Relaxed crystal structures

Ac2CrMoO6 (P21/c), relaxed in r2SCAN+U:
{"group": "P2_1/n", "cell": {"a": 5.739, "b": 5.691, "c": 8.064, "beta": 89.73}, "sites": [["Cr", "2c", 0.5, 0, 0.5], ["Mo", "2b", 0.5, 0, 0], ["Ac", "4e", 0.9956, 0.0208, 0.2494], ["O", "4e", 0.0656, 0.4907, 0.2423], ["O", "4e", 0.7335, 0.2814, 0.0352], ["O", "4e", 0.7168, 0.2689, 0.4644]]}

Fe2CrO6 (C2), relaxed in r2SCAN+U:
{"group": "C2", "cell": {"a": 8.761, "b": 5.822, "c": 5.763, "beta": 84.72}, "sites": [["Cr", "2a", 0, 0.458, 0], ["Fe", "4c", 0.2175, 0.7275, 0.356], ["O", "4c", 0.1505, 0.2967, 0.9294], ["O", "4c", 0.0322, 0.6205, 0.2246], ["O", "4c", 0.3022, 0.4939, 0.495]]}

CrP2O6 (C2/m), relaxed in r2SCAN+U:
{"group": "C2/m", "cell": {"a": 10.06, "b": 10.002, "c": 5.427, "beta": 117.93}, "sites": [["Cr", "4i", 0.0738, 0, 0.2837], ["P", "4i", 0.2851, 0, 0.0128], ["P", "4g", 0, 0.2779, 0], ["O", "4i", 0.2726, 0, 0.2756], ["O", "4i", 0.8614, 0, 0.2546], ["O", "8j", 0.0698, 0.2013, 0.2664], ["O", "8j", 0.3788, 0.1237, 0.0065]]}
